Relaxed structures: FrRbMnF5

In FrRbMnF5, one Mn atom in 4 was replaced by Fe, Co or Ge. All runs used one cell of 32 atoms, in which the atoms and the lattice relaxed.

Fe substituting for Mn in FrRbMnF5 (Pmmm), 1 in 4, spin-polarized, relaxed in HSE06:
{"group": "Cmmm", "cell": {"a": 12.277, "b": 13.462, "c": 8.367}, "sites": [["F", "4k", 0, 0, 0.2497], ["F", "4l", 0, 0.5, 0.2382], ["F", "8p", 0.1075, 0.0973, 0], ["F", "8p", 0.1114, 0.3994, 0], ["F", "8q", 0.1067, 0.4035, 0.5], ["F", "8q", 0.1077, 0.0973, 0.5], ["Fe", "2b", 0, 0.5, 0], ["Fr", "8n", 0, 0.2492, 0.2475], ["Mn", "2a", 0, 0, 0], ["Mn", "2c", 0, 0.5, 0.5], ["Mn", "2d", 0, 0, 0.5], ["Rb", "8o", 0.2488, 0, 0.2461]]}

Fe substituting for Mn in FrRbMnF5 (Pmmm), 1 in 4, spin-polarized, relaxed in PBEsol:
{"group": "Cmmm", "cell": {"a": 12.016, "b": 13.119, "c": 8.312}, "sites": [["F", "4k", 0, 0, 0.2499], ["F", "4l", 0, 0.5, 0.2419], ["F", "8p", 0.1098, 0.0995, 0], ["F", "8p", 0.1139, 0.3968, 0], ["F", "8q", 0.1091, 0.4012, 0.5], ["F", "8q", 0.1101, 0.0996, 0.5], ["Fe", "2b", 0, 0.5, 0], ["Fr", "8n", 0, 0.2493, 0.2477], ["Mn", "2a", 0, 0, 0], ["Mn", "2c", 0, 0.5, 0.5], ["Mn", "2d", 0, 0, 0.5], ["Rb", "8o", 0.249, 0, 0.247]]}

Fe substituting for Mn in FrRbMnF5 (Pmmm), 1 in 4, spin-polarized, relaxed in r2SCAN:
{"group": "Cmmm", "cell": {"a": 12.041, "b": 13.306, "c": 8.329}, "sites": [["F", "4k", 0, 0, 0.2499], ["F", "4l", 0, 0.5, 0.2401], ["F", "8p", 0.11, 0.0985, 0], ["F", "8p", 0.1138, 0.3982, 0], ["F", "8q", 0.1092, 0.4024, 0.5], ["F", "8q", 0.1102, 0.0985, 0.5], ["Fe", "2b", 0, 0.5, 0], ["Fr", "8n", 0, 0.2493, 0.2477], ["Mn", "2a", 0, 0, 0], ["Mn", "2c", 0, 0.5, 0.5], ["Mn", "2d", 0, 0, 0.5], ["Rb", "8o", 0.2489, 0, 0.2465]]}

Fe substituting for Mn in FrRbMnF5 (Pmmm), 1 in 4, spin-polarized, relaxed in r2SCAN+rVV10:
{"group": "Cmmm", "cell": {"a": 11.862, "b": 13.124, "c": 8.292}, "sites": [["F", "4k", 0, 0, 0.25], ["F", "4l", 0, 0.5, 0.2405], ["F", "8p", 0.1115, 0.0996, 0], ["F", "8p", 0.1153, 0.3971, 0], ["F", "8q", 0.1109, 0.4012, 0.5], ["F", "8q", 0.1118, 0.0996, 0.5], ["Fe", "2b", 0, 0.5, 0], ["Fr", "8n", 0, 0.2494, 0.2479], ["Mn", "2a", 0, 0, 0], ["Mn", "2c", 0, 0.5, 0.5], ["Mn", "2d", 0, 0, 0.5], ["Rb", "8o", 0.249, 0, 0.247]]}

Co substituting for Mn in FrRbMnF5 (Pmmm), 1 in 4, spin-polarized, relaxed in HSE06:
{"group": "Cmmm", "cell": {"a": 12.219, "b": 13.461, "c": 8.36}, "sites": [["Co", "2b", 0, 0.5, 0], ["F", "4k", 0, 0, 0.2497], ["F", "4l", 0, 0.5, 0.2386], ["F", "8p", 0.1082, 0.0973, 0], ["F", "8p", 0.1086, 0.3996, 0], ["F", "8q", 0.1073, 0.4035, 0.5], ["F", "8q", 0.1083, 0.0973, 0.5], ["Fr", "8n", 0, 0.2494, 0.248], ["Mn", "2a", 0, 0, 0], ["Mn", "2c", 0, 0.5, 0.5], ["Mn", "2d", 0, 0, 0.5], ["Rb", "8o", 0.2499, 0, 0.2461]]}

Co substituting for Mn in FrRbMnF5 (Pmmm), 1 in 4, spin-polarized, relaxed in PBEsol:
{"group": "Cmmm", "cell": {"a": 12.005, "b": 13.169, "c": 8.25}, "sites": [["Co", "2b", 0, 0.5, 0], ["F", "4k", 0, 0, 0.2414], ["F", "4l", 0, 0.5, 0.2475], ["F", "8p", 0.1091, 0.0985, 0], ["F", "8p", 0.1131, 0.3959, 0], ["F", "8q", 0.1095, 0.4013, 0.5], ["F", "8q", 0.1095, 0.0987, 0.5], ["Fr", "8n", 0, 0.2527, 0.2462], ["Mn", "2a", 0, 0, 0], ["Mn", "2c", 0, 0.5, 0.5], ["Mn", "2d", 0, 0, 0.5], ["Rb", "8o", 0.246, 0.5, 0.2439]]}

Co substituting for Mn in FrRbMnF5 (Pmmm), 1 in 4, spin-polarized, relaxed in r2SCAN:
{"group": "Cmmm", "cell": {"a": 11.987, "b": 13.298, "c": 8.31}, "sites": [["Co", "2b", 0, 0.5, 0], ["F", "4k", 0, 0, 0.2499], ["F", "4l", 0, 0.5, 0.2437], ["F", "8p", 0.1105, 0.0986, 0], ["F", "8p", 0.111, 0.3982, 0], ["F", "8q", 0.1096, 0.4024, 0.5], ["F", "8q", 0.1108, 0.0986, 0.5], ["Fr", "8n", 0, 0.2494, 0.2482], ["Mn", "2a", 0, 0, 0], ["Mn", "2c", 0, 0.5, 0.5], ["Mn", "2d", 0, 0, 0.5], ["Rb", "8o", 0.2498, 0.5, 0.2464]]}

Co substituting for Mn in FrRbMnF5 (Pmmm), 1 in 4, spin-polarized, relaxed in r2SCAN+rVV10:
{"group": "Cmmm", "cell": {"a": 11.808, "b": 13.144, "c": 8.274}, "sites": [["Co", "2b", 0, 0.5, 0], ["F", "4k", 0, 0, 0.2496], ["F", "4l", 0, 0.5, 0.244], ["F", "8p", 0.112, 0.0996, 0], ["F", "8p", 0.1127, 0.3971, 0], ["F", "8q", 0.1111, 0.4012, 0.5], ["F", "8q", 0.1122, 0.0995, 0.5], ["Fr", "8n", 0, 0.2495, 0.2482], ["Mn", "2a", 0, 0, 0], ["Mn", "2c", 0, 0.5, 0.5], ["Mn", "2d", 0, 0, 0.5], ["Rb", "8o", 0.2497, 0.5, 0.2465]]}

Ge substituting for Mn in FrRbMnF5 (Pmmm), 1 in 4, spin-polarized, relaxed in HSE06:
{"group": "Cmmm", "cell": {"a": 12.351, "b": 13.528, "c": 8.393}, "sites": [["F", "4k", 0, 0, 0.2509], ["F", "4l", 0, 0.5, 0.2166], ["F", "8p", 0.1035, 0.4066, 0], ["F", "8p", 0.107, 0.0969, 0], ["F", "8q", 0.1063, 0.097, 0.5], ["F", "8q", 0.1179, 0.3937, 0.5], ["Fr", "8n", 0, 0.2481, 0.2597], ["Ge", "2b", 0, 0.5, 0], ["Mn", "2a", 0, 0, 0], ["Mn", "2c", 0, 0.5, 0.5], ["Mn", "2d", 0, 0, 0.5], ["Rb", "8o", 0.2471, 0, 0.2647]]}

Ge substituting for Mn in FrRbMnF5 (Pmmm), 1 in 4, spin-polarized, relaxed in PBEsol:
{"group": "Cmmm", "cell": {"a": 12.149, "b": 13.231, "c": 8.328}, "sites": [["F", "4k", 0, 0, 0.2505], ["F", "4l", 0, 0.5, 0.2208], ["F", "8p", 0.1056, 0.4035, 0], ["F", "8p", 0.1105, 0.1001, 0], ["F", "8q", 0.1122, 0.398, 0.5], ["F", "8q", 0.113, 0.1026, 0.5], ["Fr", "8n", 0, 0.243, 0.2573], ["Ge", "2b", 0, 0.5, 0], ["Mn", "2a", 0, 0, 0], ["Mn", "2c", 0, 0.5, 0.5], ["Mn", "2d", 0, 0, 0.5], ["Rb", "8o", 0.242, 0, 0.2608]]}

Ge substituting for Mn in FrRbMnF5 (Pmmm), 1 in 4, spin-polarized, relaxed in r2SCAN+rVV10:
{"group": "Cmmm", "cell": {"a": 11.946, "b": 13.191, "c": 8.294}, "sites": [["F", "4k", 0, 0, 0.2505], ["F", "4l", 0, 0.5, 0.2197], ["F", "8p", 0.1071, 0.4042, 0], ["F", "8p", 0.1113, 0.0991, 0], ["F", "8q", 0.1104, 0.0992, 0.5], ["F", "8q", 0.1212, 0.3917, 0.5], ["Fr", "8n", 0, 0.2483, 0.2582], ["Ge", "2b", 0, 0.5, 0], ["Mn", "2a", 0, 0, 0], ["Mn", "2c", 0, 0.5, 0.5], ["Mn", "2d", 0, 0, 0.5], ["Rb", "8o", 0.2475, 0, 0.2624]]}
